Relaxed structures from a DFT study of these cases:
- the reaction Sn* + F* + HNMe2(g) → Sn(NMe2)* + HF(g) at a top Sn atom (originally bonded to 6 F) on SnF4(001)
- the reaction Sn(NMe2)* + 3 F* → Sn vacancy + SnF3(NMe2)(g) at a top Sn atom (originally bonded to 6 F) on SnF4(001)
- the reaction Sn* + 4 F* → Sn vacancy + SnF4(g) at a top Sn atom (originally bonded to 6 F) on SnF4(001)
- the reaction Sn* + 4 F* + HNMe2(g) → Sn vacancy + SnF3(NMe2)(g) + HF(g) at a top Sn atom (originally bonded to 6 F) on SnF4(001)
- the etch reaction SnF4(s) + HNMe2(g) → SnF3(NMe2)(g) + HF(g) of bulk SnF4 (I4/mmm)
- the reaction Sn* + F* + Ga(NMe2)3(g) → Sn(NMe2)* + GaF(NMe2)2(g) at a top Sn atom (originally bonded to 6 F) on SnF4(001)
- the reaction Sn* + 4 F* + Ga(NMe2)3(g) → Sn vacancy + SnF3(NMe2)(g) + GaF(NMe2)2(g) at a top Sn atom (originally bonded to 6 F) on SnF4(001)
- a top Sn atom (originally bonded to 6 F) carrying 1 NMe2 (the surface has 1 F fewer) on SnF4(001)

They can include metastable forms and reference structures, such as a clean host or a free molecule. Learned potentials proposed many of the starting structures, and made any amorphous part.

A slab (C2F119H6NSn30), relaxed in r2SCAN+rVV10 with the first 40 atoms held:
158
Lattice="12.8433 0 0 0.0001 12.8432 0 0 0 30" pbc="T T F"
F 6.421 -0.001 6
F 2.568 1.284 6
F 11.558 2.568 6
F 7.705 3.852 6
F 3.853 5.136 6
F 0 6.421 6
F 8.99 7.705 6
F 5.137 8.99 6
F 1.284 10.274 6
F 10.274 11.558 6
Sn 6.421 -0.001 7.871
F 4.495 0.642 7.851
F 10.916 0.641 7.852
Sn 2.568 1.284 7.872
F 0.641 1.926 7.852
F 7.064 1.926 7.851
Sn 11.558 2.568 7.872
F 3.21 3.21 7.852
F 9.632 3.211 7.852
Sn 7.705 3.852 7.872
F 5.779 4.495 7.852
F 12.201 4.494 7.852
Sn 3.852 5.137 7.872
F 1.926 5.779 7.852
F 8.348 5.779 7.852
Sn -0.001 6.421 7.871
F 4.495 7.063 7.851
F 10.916 7.063 7.852
Sn 8.99 7.705 7.872
F 0.642 8.347 7.852
F 7.063 8.348 7.852
Sn 5.137 8.989 7.872
F 3.21 9.632 7.852
F 9.633 9.632 7.852
Sn 1.284 10.274 7.872
F 5.779 10.916 7.852
F 12.201 10.916 7.852
Sn 10.274 11.558 7.872
F 1.927 12.2 7.852
F 8.348 12.2 7.852
F 6.421 0 9.761
F 2.571 1.283 9.761
F 8.979 1.282 9.821
F 5.142 2.557 9.825
F 11.556 2.568 9.761
F 1.284 3.854 9.811
F 7.704 3.851 9.761
F 3.853 5.134 9.761
F 10.275 5.137 9.81
F -0.001 6.421 9.761
F 6.42 6.422 9.813
F 2.569 7.7 9.809
F 8.99 7.708 9.761
F 5.137 8.991 9.761
F 11.558 8.992 9.811
F 1.286 10.273 9.761
F 7.703 10.281 9.832
F 3.861 11.564 9.821
F 10.272 11.559 9.761
F 0.002 12.84 9.807
Sn 0 -0.001 11.697
F 4.502 0.637 11.735
F 10.918 0.639 11.692
Sn 8.991 1.283 11.711
F 0.631 1.929 11.691
F 7.062 1.917 11.736
Sn 5.137 2.567 11.715
F 3.209 3.209 11.699
F 9.633 3.213 11.7
Sn 1.284 3.851 11.702
F 5.778 4.495 11.7
F 12.202 4.499 11.701
Sn 10.274 5.138 11.7
F 1.924 5.778 11.703
F 8.352 5.792 11.695
Sn 6.422 6.421 11.703
F 4.493 7.057 11.703
F 10.918 7.064 11.7
Sn 2.568 7.703 11.699
F 0.641 8.343 11.699
F 7.062 8.347 11.706
Sn 11.559 8.99 11.701
F 3.213 9.626 11.694
F 9.634 9.632 11.706
Sn 7.706 10.275 11.722
F 5.782 10.925 11.728
F 12.205 10.914 11.701
Sn 3.853 11.556 11.711
F 1.925 12.201 11.699
F 8.339 12.204 11.728
F 12.837 0.001 13.588
F 2.51 1.311 13.618
F 9.031 1.295 13.598
F 5.125 2.59 13.604
F 11.576 2.575 13.639
F 1.279 3.859 13.593
F 7.716 3.914 13.615
F 3.844 5.128 13.64
F 10.283 5.144 13.591
F 6.42 6.423 13.594
F 12.842 6.424 13.65
F 2.564 7.703 13.59
F 8.996 7.701 13.649
F 5.136 8.975 13.638
F 11.561 8.983 13.592
F 1.283 10.256 13.63
F 7.718 10.252 13.611
F 3.821 11.532 13.598
F 10.287 11.554 13.636
F 6.433 12.818 13.77
F 4.427 0.603 15.474
Sn 2.549 1.284 15.508
F 7.135 1.956 15.473
Sn 11.551 2.576 15.528
F 9.642 3.249 15.536
Sn 7.707 3.87 15.506
Sn 3.848 5.128 15.529
Sn 0.001 6.422 15.538
F 4.488 7.05 15.541
Sn 8.995 7.715 15.538
Sn 5.135 8.974 15.529
Sn 1.289 10.27 15.519
F 12.209 10.903 15.542
Sn 10.289 11.561 15.527
F 1.891 12.204 15.536
F 10.933 0.645 15.559
F 0.631 1.939 15.589
F 3.194 3.209 15.565
F 5.779 4.502 15.558
F 12.211 4.494 15.571
F 1.926 5.781 15.563
F 8.348 5.793 15.582
F 10.916 7.058 15.571
F 0.64 8.348 15.571
F 7.064 8.336 15.569
F 3.207 9.616 15.562
F 9.65 9.632 15.565
F 5.758 10.875 15.623
F 8.393 12.195 15.621
Sn 6.408 0.025 15.666
F 2.577 1.249 17.388
F 11.509 2.569 17.403
F 7.715 3.83 17.385
F 3.853 5.131 17.403
F 0.003 6.422 17.412
F 8.996 7.731 17.413
F 5.115 8.921 17.41
F 1.306 10.293 17.395
F 10.345 11.547 17.408
N 6.268 0.307 17.635
H 8.195 1.164 17.799
H 4.424 12.128 17.802
C 7.536 0.488 18.345
C 5.362 12.246 18.346
H 5.788 11.256 18.542
H 8.069 12.395 18.543
H 7.303 0.966 19.301
H 5.123 12.718 19.303

A slab (C2F119H6NSn30), relaxed in r2SCAN+rVV10 with the first 40 atoms held:
158
Lattice="12.8433 0 0 0.0001 12.8432 0 0 0 30" pbc="T T F"
F 6.421 -0.001 6
F 2.568 1.284 6
F 11.558 2.568 6
F 7.705 3.852 6
F 3.853 5.136 6
F 0 6.421 6
F 8.99 7.705 6
F 5.137 8.99 6
F 1.284 10.274 6
F 10.274 11.558 6
Sn 6.421 -0.001 7.871
F 4.495 0.642 7.851
F 10.916 0.641 7.852
Sn 2.568 1.284 7.872
F 0.641 1.926 7.852
F 7.064 1.926 7.851
Sn 11.558 2.568 7.872
F 3.21 3.21 7.852
F 9.632 3.211 7.852
Sn 7.705 3.852 7.872
F 5.779 4.495 7.852
F 12.201 4.494 7.852
Sn 3.852 5.137 7.872
F 1.926 5.779 7.852
F 8.348 5.779 7.852
Sn -0.001 6.421 7.871
F 4.495 7.063 7.851
F 10.916 7.063 7.852
Sn 8.99 7.705 7.872
F 0.642 8.347 7.852
F 7.063 8.348 7.852
Sn 5.137 8.989 7.872
F 3.21 9.632 7.852
F 9.633 9.632 7.852
Sn 1.284 10.274 7.872
F 5.779 10.916 7.852
F 12.201 10.916 7.852
Sn 10.274 11.558 7.872
F 1.927 12.2 7.852
F 8.348 12.2 7.852
F -0.001 0.002 9.815
F 6.421 0 9.761
F 2.57 1.282 9.761
F 8.98 1.277 9.832
F 5.14 2.557 9.833
F 11.556 2.568 9.761
F 1.283 3.849 9.812
F 7.704 3.85 9.762
F 3.852 5.135 9.761
F 10.274 5.137 9.803
F -0.001 6.421 9.761
F 6.421 6.421 9.795
F 2.569 7.704 9.8
F 8.989 7.707 9.761
F 5.138 8.991 9.762
F 11.558 8.99 9.808
F 1.286 10.274 9.761
F 7.702 10.287 9.83
F 3.862 11.564 9.834
F 10.272 11.56 9.762
Sn -0.001 -0.001 11.705
F 4.506 0.637 11.744
F 10.916 0.64 11.706
Sn 8.989 1.284 11.722
F 0.639 1.926 11.707
F 7.055 1.903 11.736
Sn 5.136 2.567 11.723
F 3.204 3.197 11.701
F 9.632 3.212 11.696
Sn 1.284 3.851 11.702
F 5.78 4.496 11.694
F 12.2 4.495 11.697
Sn 10.275 5.137 11.692
F 1.922 5.779 11.693
F 8.35 5.786 11.691
Sn 6.421 6.422 11.684
F 4.492 7.055 11.693
F 10.92 7.062 11.694
Sn 2.567 7.705 11.69
F 0.641 8.345 11.695
F 7.063 8.348 11.691
Sn 11.558 8.991 11.698
F 3.209 9.629 11.695
F 9.636 9.64 11.697
Sn 7.705 10.276 11.72
F 5.787 10.941 11.735
F 12.212 10.912 11.696
Sn 3.852 11.559 11.724
F 1.927 12.208 11.706
F 8.334 12.206 11.745
F 0.003 -0.001 13.596
F 9.011 1.297 13.611
F 5.124 2.599 13.612
F 11.554 2.579 13.637
F 1.276 3.857 13.593
F 7.71 3.852 13.601
F 3.824 5.108 13.618
F 10.275 5.139 13.583
F 6.424 6.425 13.575
F 12.84 6.415 13.64
F 2.563 7.701 13.581
F 9.01 7.731 13.615
F 5.142 8.992 13.597
F 11.566 8.982 13.589
F 1.281 10.27 13.638
F 7.717 10.253 13.609
F 3.823 11.538 13.612
F 10.322 11.542 13.629
F 2.565 1.286 13.673
F 6.391 0.01 13.872
Sn 11.552 2.573 15.526
Sn 7.705 3.881 15.49
F 5.781 4.524 15.524
Sn 3.844 5.125 15.507
F 8.362 5.799 15.476
Sn 12.841 6.42 15.529
F 4.485 7.044 15.465
Sn 8.997 7.719 15.504
F 7.068 8.353 15.531
Sn 5.134 8.962 15.486
F 3.21 9.601 15.539
Sn 1.298 10.264 15.527
Sn 10.305 11.557 15.521
F 10.95 0.638 15.557
Sn 2.558 1.278 15.563
F 0.633 1.945 15.556
F 7.033 1.994 15.621
F 3.202 3.208 15.59
F 9.621 3.209 15.553
F 12.187 4.499 15.564
F 1.92 5.771 15.557
F 10.917 7.066 15.557
F 0.644 8.342 15.551
F 9.663 9.628 15.571
F 5.725 10.876 15.62
F 12.22 10.9 15.567
F 1.91 12.195 15.575
F 8.416 12.183 15.57
F 4.459 0.645 15.651
Sn 6.426 12.841 15.771
F 2.483 1.295 17.438
F 11.522 2.569 17.401
F 7.728 4.004 17.368
F 3.877 5.165 17.381
F 12.841 6.424 17.402
F 8.963 7.701 17.379
F 5.097 8.843 17.364
F 1.316 10.249 17.401
F 10.319 11.557 17.404
N 6.46 12.834 17.784
H 7.242 1.949 18.03
H 5.886 10.804 18.032
H 8.463 0.658 18.234
H 7.639 11.085 18.243
C 7.411 0.937 18.381
C 6.635 11.505 18.386
H 7.218 0.928 19.457
H 6.481 11.632 19.461

A slab (C2F119H6NSn30), relaxed in r2SCAN+rVV10 with the first 40 atoms held:
158
Lattice="12.8433 0 0 0.0001 12.8432 0 0 0 30" pbc="T T F"
F 6.421 -0.001 6
F 2.568 1.284 6
F 11.558 2.568 6
F 7.705 3.852 6
F 3.853 5.136 6
F 0 6.421 6
F 8.99 7.705 6
F 5.137 8.99 6
F 1.284 10.274 6
F 10.274 11.558 6
Sn 6.421 -0.001 7.871
F 4.495 0.642 7.851
F 10.916 0.641 7.852
Sn 2.568 1.284 7.872
F 0.641 1.926 7.852
F 7.064 1.926 7.851
Sn 11.558 2.568 7.872
F 3.21 3.21 7.852
F 9.632 3.211 7.852
Sn 7.705 3.852 7.872
F 5.779 4.495 7.852
F 12.201 4.494 7.852
Sn 3.852 5.137 7.872
F 1.926 5.779 7.852
F 8.348 5.779 7.852
Sn -0.001 6.421 7.871
F 4.495 7.063 7.851
F 10.916 7.063 7.852
Sn 8.99 7.705 7.872
F 0.642 8.347 7.852
F 7.063 8.348 7.852
Sn 5.137 8.989 7.872
F 3.21 9.632 7.852
F 9.633 9.632 7.852
Sn 1.284 10.274 7.872
F 5.779 10.916 7.852
F 12.201 10.916 7.852
Sn 10.274 11.558 7.872
F 1.927 12.2 7.852
F 8.348 12.2 7.852
F 0.014 0.013 9.806
F 6.422 -0.001 9.761
F 2.567 1.284 9.761
F 8.976 1.271 9.806
F 11.562 2.566 9.762
F 1.289 3.835 9.809
F 7.705 3.848 9.761
F 3.85 5.133 9.761
F 10.276 5.145 9.804
F 0.004 6.418 9.761
F 6.418 6.414 9.807
F 2.572 7.713 9.806
F 8.986 7.708 9.761
F 5.14 8.994 9.761
F 11.557 8.982 9.804
F 1.285 10.279 9.761
F 7.701 10.291 9.808
F 10.271 11.56 9.762
F 5.134 2.562 9.859
F 3.855 11.565 9.859
F 4.495 0.642 11.737
F 10.916 0.641 11.679
Sn 8.991 1.287 11.694
F 0.674 1.916 11.747
F 7.056 1.905 11.736
F 3.205 3.189 11.738
F 9.619 3.218 11.668
Sn 1.286 3.855 11.697
F 5.786 4.493 11.708
F 12.204 4.5 11.686
Sn 10.275 5.137 11.694
F 1.934 5.781 11.682
F 8.349 5.781 11.697
Sn 6.421 6.419 11.697
F 4.495 7.063 11.699
F 10.916 7.063 11.698
Sn 2.569 7.708 11.696
F 0.641 8.345 11.697
F 7.055 8.346 11.681
Sn 11.558 8.99 11.694
F 3.203 9.634 11.708
F 9.629 9.627 11.686
Sn 7.704 10.271 11.697
F 5.784 10.937 11.738
F 12.214 10.908 11.667
F 1.934 12.222 11.736
F 8.316 12.21 11.747
Sn -0.001 12.839 11.694
Sn 5.137 2.565 11.75
Sn 3.853 11.561 11.75
F 9.008 1.315 13.58
F 5.166 2.643 13.641
F 11.514 2.604 13.577
F 7.753 3.85 13.647
F 1.296 3.898 13.584
F 3.857 5.148 13.638
F 10.279 5.144 13.584
F 0.015 6.429 13.642
F 6.424 6.423 13.588
F 2.566 7.704 13.588
F 8.974 7.697 13.641
F 5.133 8.979 13.638
F 11.554 8.982 13.584
F 7.694 10.228 13.583
F 1.236 10.277 13.646
F 3.824 11.484 13.64
F 10.32 11.523 13.577
F 12.825 12.811 13.58
F 6.14 0.097 13.832
F 2.85 1.187 13.832
F 0.697 1.91 15.263
F 8.293 12.216 15.262
F 10.917 0.641 15.483
Sn 11.637 2.538 15.464
Sn 7.766 3.847 15.534
F 5.816 4.497 15.544
F 12.226 4.485 15.534
Sn 3.873 5.136 15.525
Sn 0.003 6.411 15.529
Sn 8.986 7.716 15.529
Sn 5.116 8.991 15.524
F 3.174 9.63 15.543
F 9.607 9.641 15.533
Sn 1.223 10.28 15.533
Sn 10.195 11.589 15.463
F 7.122 1.927 15.615
F 3.188 3.234 15.607
F 9.697 3.219 15.605
F 1.951 5.803 15.587
F 8.371 5.78 15.573
F 4.495 7.063 15.568
F 10.916 7.064 15.55
F 0.619 8.347 15.571
F 7.038 8.323 15.587
F 5.802 10.892 15.607
F 12.136 10.908 15.605
F 1.866 12.199 15.615
Sn 6.366 0.021 15.719
Sn 2.623 1.262 15.719
N 4.495 0.641 16.674
H 5.18 2.651 17.003
H 3.808 11.475 17.001
F 11.719 2.49 17.334
F 10.112 11.637 17.333
F 7.694 3.86 17.411
F 3.928 5.111 17.403
F 12.834 6.404 17.403
F 8.999 7.724 17.403
F 5.06 9.016 17.403
F 1.297 10.265 17.411
F 1.918 1.507 17.472
F 7.072 12.619 17.471
C 4.879 1.787 17.584
C 4.111 12.338 17.583
H 5.709 1.472 18.215
H 4.025 2.049 18.204
H 4.966 12.074 18.201
H 3.283 12.653 18.216

A molecule (C2F3H6NSn), relaxed in r2SCAN+rVV10:
13
C2F3H6NSn
Sn -0.515 0.702 1.495
F 0.479 -0.053 2.939
F -2.327 0.363 1.952
F -0.207 2.571 1.64
N -0.175 0.111 -0.378
C -0.567 -1.253 -0.72
C 1.095 0.51 -0.976
H -1.52 -1.504 -0.254
H 0.179 -2.005 -0.432
H -0.701 -1.309 -1.805
H 1.344 1.534 -0.693
H 0.986 0.482 -2.065
H 1.93 -0.148 -0.703
